Relaxed structures from a DFT study of an O vacancy holding one H in amorphous In-Ga-Zn oxide (In:Ga:Zn = 2:1:1)

They can include metastable forms and reference structures, such as a clean host or a free molecule. Learned potentials proposed many of the starting structures, and made any amorphous part.

A periodic cell (Ga18HIn36O98Zn18, charge -1), relaxed in HSE06:
171
Lattice="13.1901 0 0 0 13.1901 0 0 0 13.1901" pbc="T T T"
O 12.982 12.944 0.001
O 1.954 1.358 0.102
O 4.337 6.527 0.195
In 7.006 2.121 0.26
O 1.33 10.365 0.296
O 10.827 1.735 0.42
O 2.789 4.272 0.381
O 10.051 11.451 0.424
Ga 9.192 4.84 0.599
In 5.762 11.573 0.641
O 11.027 4.92 0.729
In 9.873 9.497 0.665
Zn 4.685 4.473 0.772
O 4.761 2.255 1.049
Zn 7.174 7.324 1.036
O 11.904 8.877 1.039
Ga 1.891 2.925 1.148
O 0.07 3.272 1.143
O 4.275 10.099 1.067
O 8.491 3.285 1.417
O 2.017 7.134 1.429
In 3.912 8.119 1.573
In 0.62 11.921 1.626
Zn 12.283 1.62 1.673
O 8.256 5.867 1.908
O 8.566 8.57 1.94
O 7.148 0.964 2.056
Zn 9.675 1.886 2.095
O 4.509 12.841 2.058
O 7.171 11.261 2.163
Ga 5.349 1.24 2.444
O 5.86 7.866 2.521
In 11.947 4.597 2.574
O 5.295 4.646 2.68
O 9.789 0.048 2.818
O 2.43 2.489 2.836
Ga 8.041 12.733 2.85
O 13.159 0.413 2.879
Ga 12.222 9.162 2.872
Zn 6.938 9.482 2.882
O 12.39 10.98 2.875
O 2.029 11.354 2.978
O 11.166 2.75 3.09
In 7.336 4.217 3.088
In 1.693 6.703 3.437
In 9.25 7.073 3.374
O 3.216 8.242 3.55
Ga 3.606 12.089 3.45
O 0.524 4.94 3.591
O 10.916 5.954 3.768
O 0.101 8.007 3.768
In 3.79 3.614 3.899
O 10.688 8.719 3.866
In 11.492 12.631 3.933
Zn 1.369 1.343 3.982
O 5.318 2.093 4.018
In 5.162 6.505 3.99
O 4.726 10.838 4.232
O 8.303 2.844 4.326
O 3.305 5.596 4.349
O 6.911 5.594 4.645
O 2.756 0.028 4.734
Zn 9.366 9.806 4.685
O 7.573 12.932 4.656
Zn 10.22 2.76 4.844
O 7.453 9.844 4.753
Zn 1.303 11.591 4.777
H 8.454 7.577 4.869
Ga 3.772 9.348 4.876
In 11.914 7.255 5.225
O 10.362 11.289 5.287
O 10.764 0.902 5.441
In 6.811 1.821 5.423
In 0.302 4.207 5.536
In 6.231 11.492 5.548
O 0.695 2.202 5.565
O 4.924 7.995 5.563
O 12.947 12.292 5.623
O 2.399 10.258 5.699
O 3.406 2.941 5.841
O 11.496 3.754 5.991
O 0.301 6.147 6.232
In 9.243 12.872 6.187
O 5.386 0.133 6.406
Zn 12.46 1.192 6.381
Zn 7.277 5.161 6.494
In 7.095 8.609 6.487
In 3.379 0.877 6.587
O 12.387 8.856 6.616
O 10.562 6.614 6.735
O 6.234 3.433 6.834
In 11.923 10.852 6.779
O 7.984 1.171 7.05
O 5.567 10.062 7.037
O 8.873 4.229 7.05
O 7.752 11.634 7.113
Ga 4.426 3.643 7.2
Ga 10.591 4.83 7.164
In 4.296 7.215 7.399
O 6.541 6.805 7.457
Zn 0.551 7.614 7.486
Zn 9.615 7.878 7.745
In 2.128 10.5 7.682
O 2.396 8.259 7.762
O 3.937 5.252 7.933
O 10.433 11.968 7.954
O 2.482 12.683 7.96
In 6.58 13.098 8.138
O 4.031 2.14 8.219
O 12.661 1.157 8.284
In 8.134 2.775 8.386
O 0.161 10.951 8.4
In 8.764 10.437 8.565
Zn 0.619 12.953 8.813
O 11.267 4.491 8.876
O 9.91 1.746 8.988
In 5.275 10.085 9.105
O 4.652 8.132 9.228
O 10.539 9.3 9.236
Zn 6.973 7.314 9.349
Ga 10.016 13.165 9.321
In 11.818 2.562 9.525
O 8.963 7.016 9.485
O 0.372 7.902 9.506
O 3.089 10.411 9.518
O 6.619 1.426 9.581
Zn 12.503 9.657 9.647
O 5.422 12.102 9.603
O 7.218 9.372 9.663
O 8.418 12.275 9.681
Ga 4.895 2.142 9.829
O 8.074 4.226 9.772
Zn 4.146 5.322 9.896
In 2.578 8.282 9.996
In 3.274 12.448 10.156
In 9.848 5.141 10.364
O 5.095 3.794 10.468
Ga 10.024 8.109 10.586
O 1.252 12.871 10.632
O 5.854 6.415 10.683
O 3.802 1.148 10.859
O 2.961 6.422 10.875
Ga 13.023 6.789 10.94
O 10.854 0.181 10.977
O 11.209 6.763 10.972
In 7.08 12.936 11.161
O 13.074 2.273 11.256
O 10.646 3.307 11.291
In 6.839 4.705 11.301
O 12.26 10.112 11.554
O 0.377 5.24 11.743
Zn 7.423 9.431 11.664
O 3.611 8.893 11.805
Ga 4.928 7.481 11.914
Ga 0.754 0.826 11.95
O 8.297 1.347 11.995
Ga 10.077 1.642 11.974
O 9.258 8.874 12.003
O 0.821 7.832 12.115
O 8.704 5.432 12.157
O 6.894 11.153 12.186
In 11.45 11.888 12.288
O 3.621 11.974 12.278
In 12.294 3.815 12.549
O 6.412 8.214 12.747
O 5.935 0.346 12.802
In 2.123 6.094 12.809
In 3.912 0.849 12.902
Ga 0.003 9.216 12.911
Ga 3.085 10.337 12.856
O 6.374 4.048 13.132

A periodic cell (Ga18HIn36O98Zn18, charge +1), relaxed in r2SCAN:
171
Lattice="13.1901 0 0 0 13.1901 0 0 0 13.1901" pbc="T T T"
O 6.436 4.111 0.044
O 1.962 1.371 0.124
O 12.975 12.974 0.06
O 4.376 6.5 0.244
In 7.023 2.145 0.309
O 1.299 10.356 0.306
O 10.937 1.828 0.37
O 10.018 11.477 0.39
O 2.833 4.299 0.506
Ga 9.258 4.843 0.528
In 9.834 9.516 0.65
In 5.722 11.584 0.607
O 11.08 4.955 0.732
Zn 4.735 4.503 0.858
Zn 7.13 7.333 0.952
O 4.753 2.314 1.076
O 11.858 8.809 1.063
O 4.235 10.138 1.113
Ga 1.925 2.922 1.2
O 0.102 3.278 1.202
O 8.603 3.284 1.397
O 1.979 7.171 1.428
Zn 12.369 1.553 1.637
In 3.911 8.135 1.554
In 0.596 11.861 1.664
O 8.251 5.889 1.75
Zn 9.763 1.861 2.027
O 8.519 8.59 1.958
O 4.443 12.847 2.008
O 7.098 1.03 2.133
O 7.142 11.296 2.152
Ga 5.272 1.238 2.457
O 5.869 7.879 2.491
In 11.963 4.551 2.595
O 9.773 0.059 2.775
Zn 6.874 9.526 2.847
Ga 8.014 12.765 2.845
O 13.155 0.355 2.906
O 2.418 2.502 2.903
O 5.463 4.655 2.867
Ga 12.139 9.108 2.895
O 12.293 10.923 2.876
O 2.003 11.264 3.013
O 11.219 2.683 3.088
In 7.517 4.28 3.053
In 9.161 7.036 3.277
In 1.727 6.716 3.437
Ga 3.587 12.045 3.412
O 3.219 8.242 3.544
O 0.468 5.025 3.721
O 10.784 5.859 3.789
O 0.071 8.017 3.832
O 10.577 8.582 3.931
In 11.452 12.604 3.932
Zn 1.364 1.297 3.982
In 3.806 3.614 3.985
In 5.286 6.532 3.997
O 5.121 1.938 4.101
O 4.742 10.805 4.191
O 8.309 2.882 4.34
O 3.381 5.624 4.357
O 7.52 6.095 4.512
O 7.443 9.715 4.738
Zn 9.335 9.807 4.717
O 7.566 12.921 4.666
O 2.725 13.164 4.724
Zn 10.225 2.683 4.788
Zn 1.301 11.585 4.808
Ga 3.783 9.333 4.87
In 11.909 7.101 5.159
O 10.323 11.273 5.289
In 6.761 1.857 5.361
O 10.726 0.862 5.451
In 6.209 11.468 5.544
O 0.632 2.069 5.581
In 0.353 4.096 5.603
O 4.955 7.973 5.566
O 12.911 12.207 5.648
O 2.389 10.212 5.695
O 3.132 3.003 5.904
O 11.488 3.673 5.945
H 9.465 6.281 6.029
O 5.981 3.75 6.237
In 9.185 12.88 6.214
O 5.322 0.087 6.374
Zn 12.426 1.055 6.409
Zn 7.279 5.203 6.437
O 0.094 6.04 6.398
In 3.333 0.888 6.559
O 10.262 6.421 6.566
In 7.086 8.613 6.559
O 11.897 8.633 6.803
In 11.861 10.774 6.794
O 7.867 1.234 7.044
O 8.788 4.136 7.042
Ga 4.341 3.725 7.103
O 5.525 10.042 7.052
O 7.707 11.64 7.149
Ga 10.549 4.586 7.178
In 4.254 7.226 7.407
O 6.542 6.764 7.452
Zn 0.489 7.484 7.591
Zn 10.01 8.106 7.698
In 2.155 10.48 7.68
O 2.309 8.218 7.764
O 10.424 11.955 7.942
O 3.879 5.266 7.974
O 2.467 12.691 7.974
O 4.284 2.156 8.109
In 6.471 13.132 8.121
O 12.627 1.06 8.311
O 0.146 10.864 8.369
In 8.185 2.698 8.509
In 8.753 10.495 8.637
O 11.3 4.475 8.841
Zn 0.613 12.883 8.835
O 9.975 1.73 8.94
In 5.266 10.064 9.145
O 4.591 8.122 9.248
Zn 7.108 7.226 9.325
O 10.548 9.371 9.31
Ga 10.097 13.152 9.328
O 9.099 7.043 9.358
O 0.335 7.869 9.537
O 3.067 10.403 9.539
O 6.645 1.431 9.623
In 11.888 2.533 9.554
O 7.235 9.323 9.623
O 5.422 12.096 9.627
O 8.045 4.284 9.732
Zn 12.53 9.663 9.712
O 8.482 12.307 9.73
Ga 4.908 2.171 9.834
Zn 4.222 5.335 9.893
In 2.534 8.289 10.048
In 3.27 12.442 10.171
In 9.87 5.157 10.324
O 5.089 3.789 10.563
Ga 10.024 8.109 10.607
O 5.92 6.418 10.651
O 1.22 12.803 10.668
O 3.762 1.179 10.816
O 10.928 0.214 10.977
O 3.111 6.456 10.967
O 11.206 6.758 11.018
Ga 13.012 6.763 10.994
O 10.673 3.318 11.249
In 7.113 12.959 11.176
O 13.139 2.276 11.267
In 6.854 4.701 11.349
Zn 7.37 9.415 11.638
O 12.238 10.064 11.601
O 0.417 5.212 11.755
O 3.581 8.913 11.843
Ga 4.862 7.429 11.872
Ga 0.771 0.805 11.973
O 8.328 1.384 12.019
Ga 10.107 1.657 11.964
O 9.186 8.811 12.019
O 8.739 5.446 12.103
O 0.853 7.826 12.112
O 6.888 11.151 12.164
In 11.478 11.887 12.294
O 3.642 11.992 12.295
In 12.314 3.78 12.581
O 6.324 8.243 12.718
O 5.947 0.392 12.805
In 2.139 6.069 12.847
In 3.923 0.899 12.884
Ga 3.061 10.36 12.877
Ga 13.183 9.165 12.959

A periodic cell (Ga18HIn36O98Zn18, charge +1), relaxed in HSE06:
171
Lattice="13.1901 0 0 0 13.1901 0 0 0 13.1901" pbc="T T T"
O 6.42 4.074 0.003
O 13.006 12.943 0.048
O 1.977 1.386 0.104
O 4.375 6.514 0.24
In 7.023 2.131 0.3
O 1.305 10.349 0.326
O 10.927 1.772 0.388
O 10.033 11.443 0.41
O 2.835 4.3 0.477
Ga 9.249 4.832 0.525
In 9.839 9.491 0.642
In 5.726 11.581 0.623
O 11.073 4.934 0.721
Zn 4.737 4.495 0.847
Zn 7.117 7.336 0.96
O 4.752 2.292 1.07
O 11.855 8.822 1.069
O 4.251 10.116 1.083
Ga 1.931 2.929 1.185
O 0.106 3.287 1.19
O 8.584 3.283 1.393
O 1.996 7.147 1.424
In 3.904 8.132 1.56
Zn 12.361 1.59 1.673
In 0.592 11.863 1.676
O 8.255 5.88 1.753
O 8.524 8.574 1.949
Zn 9.75 1.853 2.022
O 4.465 12.834 2.033
O 7.111 1.017 2.117
O 7.138 11.292 2.162
Ga 5.291 1.23 2.448
O 5.855 7.876 2.499
In 11.945 4.575 2.581
O 9.77 0.054 2.802
O 13.145 0.359 2.912
O 2.417 2.526 2.893
O 5.474 4.653 2.865
Ga 12.131 9.116 2.898
Zn 6.892 9.516 2.858
O 12.304 10.927 2.893
Ga 8.014 12.757 2.855
In 7.513 4.283 3.049
O 2.007 11.302 3.015
O 11.2 2.717 3.075
In 9.156 7.033 3.272
In 1.719 6.719 3.42
Ga 3.591 12.061 3.437
O 3.182 8.264 3.528
O 0.439 5.05 3.707
O 10.789 5.889 3.781
O 0.059 8.014 3.825
O 10.564 8.587 3.923
In 11.453 12.603 3.942
Zn 1.37 1.32 3.986
In 3.815 3.603 3.983
In 5.283 6.527 3.994
O 5.152 1.945 4.083
O 4.725 10.814 4.227
O 8.296 2.896 4.338
O 3.381 5.615 4.304
O 7.519 6.096 4.497
O 7.45 9.706 4.748
O 7.565 12.91 4.674
O 2.725 13.181 4.737
Zn 10.218 2.678 4.782
Zn 9.35 9.806 4.758
Zn 1.305 11.591 4.816
Ga 3.761 9.329 4.864
In 11.9 7.132 5.159
O 10.324 11.288 5.305
In 6.765 1.872 5.364
O 10.721 0.862 5.457
O 0.6 2.13 5.549
In 0.284 4.131 5.576
O 4.905 7.956 5.552
In 6.221 11.456 5.55
O 2.384 10.215 5.713
O 12.905 12.212 5.651
O 3.173 2.963 5.891
O 11.45 3.693 5.948
H 9.473 6.291 6.027
O 5.976 3.75 6.232
In 9.182 12.886 6.215
O 5.333 0.068 6.382
Zn 12.43 1.083 6.403
Zn 7.27 5.203 6.434
O 0.071 6.056 6.392
In 3.365 0.873 6.567
O 10.263 6.421 6.567
In 7.14 8.628 6.584
O 11.873 8.664 6.789
In 11.859 10.797 6.804
O 7.864 1.24 7.04
O 5.572 10.021 7.045
Ga 4.342 3.716 7.101
O 8.77 4.139 7.073
Ga 10.525 4.593 7.194
O 7.718 11.654 7.165
O 6.547 6.787 7.431
In 4.271 7.23 7.4
Zn 0.507 7.469 7.606
Zn 10.015 8.111 7.695
In 2.139 10.486 7.687
O 2.317 8.218 7.773
O 3.887 5.272 7.951
O 10.419 11.955 7.96
O 2.477 12.69 7.966
O 4.293 2.152 8.108
In 6.477 13.131 8.119
O 12.652 1.098 8.305
O 0.143 10.869 8.368
In 8.2 2.68 8.519
In 8.752 10.505 8.651
Zn 0.636 12.916 8.827
O 11.276 4.453 8.852
O 9.977 1.711 8.962
In 5.276 10.065 9.118
O 4.604 8.13 9.228
Zn 7.094 7.235 9.322
O 10.53 9.36 9.311
O 9.082 7.021 9.37
Ga 10.089 13.138 9.353
O 3.084 10.406 9.516
O 6.654 1.413 9.617
In 11.882 2.527 9.563
O 0.349 7.876 9.553
O 7.237 9.336 9.622
O 5.427 12.084 9.609
Zn 12.521 9.668 9.72
Ga 4.922 2.164 9.826
O 8.065 4.236 9.767
O 8.486 12.291 9.759
Zn 4.202 5.331 9.884
In 2.559 8.289 10.024
In 3.284 12.434 10.172
In 9.865 5.143 10.34
O 5.1 3.792 10.521
O 5.906 6.415 10.646
Ga 10.007 8.091 10.599
O 1.25 12.832 10.652
O 3.8 1.16 10.813
O 10.921 0.196 10.996
O 3.096 6.462 10.957
O 11.204 6.751 10.993
Ga 13.009 6.769 11.002
In 7.111 12.95 11.186
O 13.127 2.266 11.271
O 10.682 3.307 11.271
In 6.845 4.706 11.333
Zn 7.375 9.427 11.645
O 12.25 10.09 11.609
O 0.417 5.213 11.749
O 3.567 8.911 11.824
Ga 4.86 7.435 11.871
Ga 0.778 0.801 11.973
O 8.331 1.364 12.03
Ga 10.11 1.648 11.977
O 9.195 8.813 12.013
O 8.73 5.434 12.105
O 0.82 7.812 12.147
O 6.878 11.158 12.178
In 11.475 11.893 12.325
O 3.628 11.991 12.293
In 12.331 3.783 12.572
O 6.334 8.227 12.699
O 5.946 0.381 12.809
In 2.141 6.072 12.837
In 3.927 0.891 12.874
Ga 3.059 10.356 12.872
Ga 13.181 9.179 12.963

A periodic cell (Ga18HIn36O98Zn18, charge +1), relaxed in r2SCAN:
171
Lattice="13.1901 0 0 0 13.1901 0 0 0 13.1901" pbc="T T T"
O 12.971 12.926 0.047
O 1.94 1.367 0.113
O 6.467 4.098 0.147
In 7.026 2.088 0.226
O 11.006 1.809 0.342
O 4.361 6.504 0.282
O 1.278 10.329 0.31
O 2.815 4.299 0.456
Ga 9.293 4.877 0.542
O 10.039 11.411 0.465
In 9.826 9.435 0.633
In 5.691 11.576 0.6
O 11.108 4.981 0.709
Zn 4.699 4.502 0.835
O 4.719 2.311 1.035
Zn 7.117 7.299 1.003
O 11.854 8.793 1.08
O 4.209 10.138 1.129
Ga 1.932 2.923 1.185
O 0.113 3.293 1.189
O 8.681 3.217 1.257
O 1.943 7.17 1.435
Zn 12.418 1.57 1.633
In 3.865 8.142 1.587
In 0.568 11.828 1.669
O 8.235 5.817 1.849
Zn 9.833 1.835 1.979
O 8.513 8.524 1.96
O 4.443 12.847 2.007
O 7.084 1.105 2.132
O 7.119 11.334 2.147
Ga 5.237 1.255 2.429
O 5.836 7.902 2.494
In 11.957 4.571 2.578
O 9.759 0.065 2.758
In 7.428 4.044 2.778
Zn 6.9 9.536 2.81
Ga 7.991 12.803 2.836
O 13.155 0.349 2.892
O 2.436 2.496 2.886
O 5.458 4.66 2.865
Ga 12.095 9.092 2.925
O 12.291 10.909 2.927
O 2 11.272 3.009
O 11.22 2.699 3.08
In 9.081 7.004 3.421
Ga 3.591 12.038 3.41
In 1.686 6.724 3.458
O 3.151 8.271 3.562
O 0.471 5.002 3.681
O 10.747 5.831 3.785
O 0.006 7.974 3.85
In 11.441 12.637 3.919
Zn 1.374 1.29 3.962
In 3.787 3.616 4.009
In 5.274 6.528 3.991
O 10.543 8.57 3.975
O 5.13 1.969 4.071
O 4.719 10.798 4.213
O 8.288 3.002 4.321
O 3.369 5.624 4.326
O 7.46 9.788 4.695
Zn 9.354 9.841 4.744
O 7.566 12.97 4.658
O 2.736 13.174 4.715
Zn 10.226 2.787 4.784
O 7.399 6.567 4.758
Zn 1.302 11.608 4.798
Ga 3.741 9.34 4.899
In 11.861 7.036 5.183
In 6.764 1.92 5.339
O 10.343 11.313 5.313
O 10.706 0.925 5.429
O 0.628 2.099 5.531
In 6.231 11.467 5.535
In 0.346 4.108 5.578
O 4.866 7.937 5.577
O 12.933 12.318 5.62
O 2.338 10.218 5.716
O 3.16 2.986 5.939
O 11.475 3.773 5.959
O 5.978 3.823 6.18
In 9.18 12.935 6.212
O 5.325 0.086 6.343
O 0.253 6.068 6.306
In 6.972 8.425 6.289
Zn 12.408 1.134 6.384
Zn 7.328 5.257 6.409
In 3.354 0.887 6.558
O 10.503 6.611 6.747
O 12.267 8.821 6.706
In 11.905 10.966 6.82
O 7.856 1.297 7.024
O 5.554 10.005 6.982
Ga 4.384 3.725 7.121
O 8.803 4.225 7.082
Ga 10.551 4.8 7.156
O 7.717 11.685 7.154
H 11.652 8.531 7.403
O 6.479 6.735 7.515
In 4.286 7.173 7.473
Zn 0.697 7.366 7.583
Zn 9.295 7.777 7.63
In 2.142 10.502 7.698
O 2.411 8.223 7.799
O 10.42 12 7.936
O 3.865 5.218 8.046
O 2.487 12.708 7.977
O 4.411 2.141 8.106
In 6.455 13.185 8.092
O 12.679 1.132 8.274
O 0.155 10.934 8.407
In 8.241 2.733 8.497
In 8.762 10.447 8.565
O 11.253 4.476 8.849
Zn 0.639 12.962 8.848
O 9.974 1.692 8.959
O 10.581 9.296 9.128
In 5.302 10.082 9.06
O 4.672 8.132 9.295
O 8.927 7.011 9.439
Zn 6.92 7.307 9.386
Ga 10.071 13.122 9.373
In 11.869 2.562 9.522
O 0.362 7.864 9.485
O 3.094 10.397 9.532
O 6.699 1.407 9.645
O 7.239 9.357 9.629
O 5.431 12.104 9.592
Zn 12.533 9.663 9.698
O 8.044 4.21 9.833
O 8.52 12.203 9.772
Ga 4.968 2.157 9.858
Zn 4.191 5.261 9.979
In 2.575 8.295 10.066
In 3.287 12.431 10.167
In 9.848 5.155 10.344
Ga 10.023 8.13 10.497
O 5.099 3.741 10.678
O 5.853 6.368 10.721
O 1.243 12.807 10.666
O 3.774 1.169 10.79
O 11.191 6.776 10.935
Ga 13.001 6.76 10.938
O 10.951 0.183 10.989
O 3.074 6.445 10.972
In 7.111 12.896 11.148
O 13.122 2.259 11.243
O 10.655 3.315 11.261
In 6.861 4.713 11.423
Zn 7.391 9.404 11.635
O 12.22 10.043 11.583
O 0.392 5.214 11.721
Ga 4.863 7.436 11.927
O 3.57 8.896 11.881
O 9.245 8.885 11.927
Ga 0.74 0.787 11.97
O 8.368 1.28 12.026
Ga 10.132 1.64 11.956
O 8.73 5.506 12.146
O 0.822 7.82 12.084
O 6.854 11.121 12.173
In 11.44 11.849 12.317
O 3.639 11.98 12.298
In 12.321 3.765 12.561
O 6.371 8.207 12.725
O 5.93 0.376 12.769
In 2.095 6.083 12.845
In 3.897 0.895 12.855
Ga 3.038 10.357 12.891
Ga 13.157 9.145 12.955

A periodic cell (Ga18HIn36O98Zn18, charge +1), relaxed in HSE06:
171
Lattice="13.1901 0 0 0 13.1901 0 0 0 13.1901" pbc="T T T"
O 13.005 12.897 0.035
O 1.957 1.385 0.094
O 6.448 4.068 0.083
In 7.024 2.082 0.221
O 4.362 6.521 0.277
O 1.288 10.322 0.331
O 10.988 1.751 0.359
O 2.818 4.308 0.441
Ga 9.276 4.863 0.538
O 10.053 11.379 0.472
In 9.837 9.415 0.628
In 5.697 11.575 0.609
O 11.092 4.955 0.703
Zn 4.707 4.498 0.819
O 4.72 2.293 1.033
Zn 7.111 7.304 1.008
O 11.851 8.802 1.096
O 4.228 10.116 1.097
Ga 1.937 2.933 1.171
O 0.115 3.299 1.177
O 8.652 3.218 1.266
O 1.969 7.152 1.438
In 3.864 8.141 1.598
Zn 12.403 1.606 1.671
In 0.568 11.831 1.68
O 8.237 5.807 1.853
Zn 9.813 1.823 1.977
O 8.525 8.509 1.952
O 4.464 12.838 2.027
O 7.101 1.083 2.112
O 7.12 11.327 2.145
Ga 5.262 1.247 2.42
O 5.829 7.901 2.5
In 11.939 4.592 2.567
O 9.76 0.054 2.783
In 7.438 4.051 2.801
Zn 6.928 9.529 2.816
Ga 7.995 12.79 2.839
O 13.147 0.352 2.897
O 2.43 2.522 2.877
O 5.479 4.659 2.861
Ga 12.086 9.097 2.939
O 12.304 10.91 2.939
O 2.005 11.31 3.012
O 11.199 2.727 3.064
In 1.683 6.729 3.445
In 9.078 7.004 3.416
Ga 3.594 12.059 3.43
O 3.133 8.284 3.56
O 0.441 5.031 3.674
O 10.748 5.854 3.774
O 13.188 7.97 3.851
In 11.445 12.628 3.927
Zn 1.38 1.311 3.968
In 3.798 3.609 3.996
In 5.281 6.526 3.984
O 10.533 8.57 3.983
O 5.167 1.985 4.051
O 4.706 10.815 4.241
O 8.278 2.996 4.327
O 3.381 5.62 4.278
O 2.742 0.002 4.73
O 7.397 6.557 4.741
O 7.463 9.784 4.701
O 7.565 12.96 4.659
Zn 10.225 2.773 4.781
Zn 9.364 9.822 4.818
Zn 1.311 11.613 4.809
Ga 3.732 9.345 4.895
In 11.854 7.044 5.182
O 10.35 11.318 5.329
O 10.71 0.916 5.433
In 6.764 1.923 5.354
O 0.607 2.148 5.51
In 6.239 11.468 5.536
In 0.295 4.136 5.558
O 4.851 7.935 5.569
O 12.933 12.316 5.626
O 2.344 10.225 5.736
O 3.197 2.957 5.912
O 11.45 3.784 5.957
O 5.984 3.805 6.206
In 9.182 12.934 6.2
O 0.233 6.074 6.312
In 6.962 8.436 6.288
O 5.351 0.087 6.361
Zn 12.419 1.15 6.381
Zn 7.319 5.254 6.414
In 3.387 0.876 6.567
O 10.516 6.605 6.749
O 12.243 8.851 6.706
In 11.905 10.988 6.836
O 7.871 1.293 7.021
O 5.578 10.007 6.975
Ga 4.375 3.719 7.115
O 8.797 4.232 7.103
O 7.734 11.683 7.145
Ga 10.542 4.801 7.167
H 11.634 8.555 7.398
O 6.476 6.75 7.497
In 4.283 7.175 7.457
Zn 0.694 7.359 7.601
Zn 9.3 7.757 7.638
In 2.129 10.51 7.707
O 2.409 8.218 7.801
O 3.859 5.228 8.016
O 10.415 11.998 7.951
O 2.497 12.707 7.969
O 4.372 2.147 8.108
In 6.491 13.166 8.098
O 12.692 1.16 8.273
O 0.155 10.938 8.411
In 8.256 2.724 8.495
In 8.758 10.45 8.566
Zn 0.665 12.993 8.841
O 11.235 4.454 8.858
O 9.974 1.684 8.984
In 5.308 10.084 9.039
O 10.558 9.299 9.148
O 4.678 8.14 9.262
O 8.915 6.997 9.445
Zn 6.905 7.316 9.377
Ga 10.055 13.114 9.385
In 11.864 2.555 9.532
O 0.375 7.871 9.51
O 3.107 10.399 9.513
O 6.694 1.4 9.626
O 7.238 9.368 9.624
O 5.434 12.093 9.573
Zn 12.525 9.669 9.712
Ga 4.969 2.153 9.84
O 8.064 4.176 9.848
O 8.488 12.213 9.754
Zn 4.16 5.266 9.965
In 2.6 8.292 10.04
In 3.302 12.425 10.168
In 9.846 5.139 10.356
Ga 10.007 8.113 10.497
O 5.104 3.753 10.614
O 5.835 6.377 10.717
O 1.274 12.838 10.653
O 3.811 1.151 10.793
O 11.188 6.766 10.911
O 10.922 0.157 11.005
O 3.041 6.447 10.957
Ga 12.998 6.764 10.953
In 7.106 12.901 11.156
O 13.104 2.245 11.251
O 10.664 3.305 11.282
In 6.849 4.718 11.388
Zn 7.401 9.423 11.639
O 12.234 10.065 11.601
O 0.389 5.212 11.723
Ga 4.871 7.45 11.935
O 3.563 8.894 11.858
O 9.25 8.872 11.934
Ga 0.751 0.785 11.972
O 8.361 1.278 12.027
Ga 10.13 1.631 11.966
O 8.72 5.485 12.141
O 0.786 7.8 12.131
O 6.852 11.136 12.179
In 11.445 11.856 12.343
O 3.629 11.977 12.296
In 12.331 3.767 12.556
O 6.386 8.204 12.712
O 5.929 0.37 12.775
In 3.904 0.888 12.849
In 2.097 6.089 12.839
Ga 3.04 10.351 12.884
Ga 13.156 9.156 12.97
